Relaxed structures: P63/mmc Ti2GaC(0001) on P63mc AlN(0001)A

4 cells of Ti2GaC(0001) on 4 of AlN(0001)A, with [2-1-10] along [11-20]; the film is strained by +1.2% and +1.2% in the plane and −0.5% along its normal. The learned potential PET-MAD placed the film on the substrate, for up to three pairs of terminations. DFT then relaxed up to 6 Å on each side of the interface, with the rest of the substrate held and the rest of the film rigid, and the same atoms of each slab alone.

The strained slab of P63/mmc Ti2GaC(0001) alone (8 C, 8 Ga and 16 Ti atoms), relaxed in r2SCAN+rVV10:
32
Lattice="6.2031 0 0 -3.1016 5.3721 0 0 0 24" pbc="T T F"
Ti 1.545 0.89 6.51
Ti 4.647 0.89 6.51
Ti -0.005 3.575 6.51
Ti 3.097 3.576 6.51
C 1.549 2.679 7.608
C 4.65 2.679 7.608
C -0.002 5.365 7.608
C 3.099 5.365 7.608
Ti -0.002 1.783 8.77
Ti 3.1 1.783 8.77
Ti -1.552 4.469 8.77
Ti 1.549 4.469 8.77
Ga 1.55 0.888 10.937
Ga 4.651 0.888 10.937
Ga -0.001 3.574 10.937
Ga 3.1 3.574 10.937
Ti -0.004 1.783 13.086
Ti 3.097 1.783 13.086
Ti -1.555 4.469 13.086
Ti 1.547 4.469 13.086
C 1.547 2.678 14.218
C 4.649 2.678 14.218
C -0.004 5.364 14.218
C 3.098 5.364 14.218
Ti 1.547 0.888 15.365
Ti 4.649 0.888 15.365
Ti -0.003 3.574 15.365
Ti 3.098 3.574 15.365
Ga 0 1.783 17.476
Ga 3.101 1.783 17.476
Ga -1.551 4.469 17.476
Ga 1.551 4.469 17.476

The interface (36 Al, 8 C, 8 Ga, 36 N and 16 Ti atoms), relaxed in r2SCAN+rVV10:
104
Lattice="6.2031 0 0 -3.1016 5.3721 0 0 0 48" pbc="T T F"
Al 4.652 2.683 7.032
N 4.652 1.018 7.873
N -0.111 3.517 7.876
N 3.21 3.516 7.876
N 1.548 0.893 8.117
Al 1.549 4.474 8.275
Al 0.085 1.739 8.633
Al 3.015 1.738 8.633
Al -1.552 4.575 8.633
N 1.549 4.475 10.29
N -0.009 1.795 10.497
N 3.11 1.794 10.497
N -1.552 4.465 10.497
Al 4.651 0.88 11.033
Al 0.01 3.589 11.033
Al 3.088 3.586 11.031
Al 1.55 0.893 11.05
N 1.551 0.895 12.927
N 4.652 0.895 12.927
N 0 3.581 12.927
N 3.102 3.581 12.927
Al 0 1.791 13.515
Al 3.102 1.791 13.515
Al -1.551 4.477 13.515
Al 1.551 4.477 13.515
N 0 1.791 15.413
N 3.102 1.791 15.413
N -1.551 4.477 15.413
N 1.551 4.477 15.413
Al 1.551 0.895 16.001
Al 4.652 0.895 16.001
Al 0 3.581 16.001
Al 3.102 3.581 16.001
N 1.551 0.895 17.899
N 4.652 0.895 17.899
N 0 3.581 17.899
N 3.102 3.581 17.899
Al 0 1.791 18.487
Al 3.102 1.791 18.487
Al -1.551 4.477 18.487
Al 1.551 4.477 18.487
N 0 1.791 20.385
N 3.102 1.791 20.385
N -1.551 4.477 20.385
N 1.551 4.477 20.385
Al 1.551 0.895 20.973
Al 4.652 0.895 20.973
Al 0 3.581 20.973
Al 3.102 3.581 20.973
N 1.551 0.895 22.87
N 4.652 0.895 22.87
N 0 3.581 22.87
N 3.102 3.581 22.87
Al -0.01 1.796 23.461
Al 3.112 1.796 23.462
Al -1.551 4.465 23.462
Al 1.551 4.477 23.458
N 1.551 4.477 25.338
N -0.014 1.799 25.361
N 3.116 1.799 25.362
N -1.551 4.46 25.362
Al 1.55 0.895 25.829
Al 4.653 0.856 25.994
Al 0.034 3.601 25.994
Al 3.067 3.601 25.994
N 1.55 0.896 27.709
N 4.653 0.902 27.875
N -0.005 3.578 27.875
N 3.108 3.578 27.877
Al 0.01 1.785 28.136
Al 3.092 1.783 28.133
Al -1.549 4.489 28.133
Ti 4.65 0.899 30.071
Ti -0.004 3.582 30.071
Ti 3.103 3.581 30.065
Ti 1.549 0.896 30.173
C 6.2 0 31.274
C -1.551 2.686 31.252
C 1.549 2.689 31.274
C 0.001 5.371 31.274
Ti -0.012 1.798 32.413
Ti 3.115 1.799 32.413
Ti -1.551 4.461 32.413
Ti 1.552 4.476 32.382
Ga 1.55 0.896 34.571
Ga 4.652 0.896 34.571
Ga -0.001 3.582 34.571
Ga 3.101 3.582 34.571
Ti -0.004 1.791 36.721
Ti 3.098 1.791 36.721
Ti -1.554 4.477 36.721
Ti 1.547 4.477 36.721
C 3.098 0 37.853
C 6.2 0 37.853
C 1.548 2.686 37.853
C 4.649 2.686 37.853
Ti 1.548 0.896 39
Ti 4.649 0.896 39
Ti -0.003 3.582 39
Ti 3.099 3.582 39
Ga 0 1.791 41.111
Ga 3.102 1.791 41.111
Ga -1.551 4.477 41.111
Ga 1.551 4.477 41.111
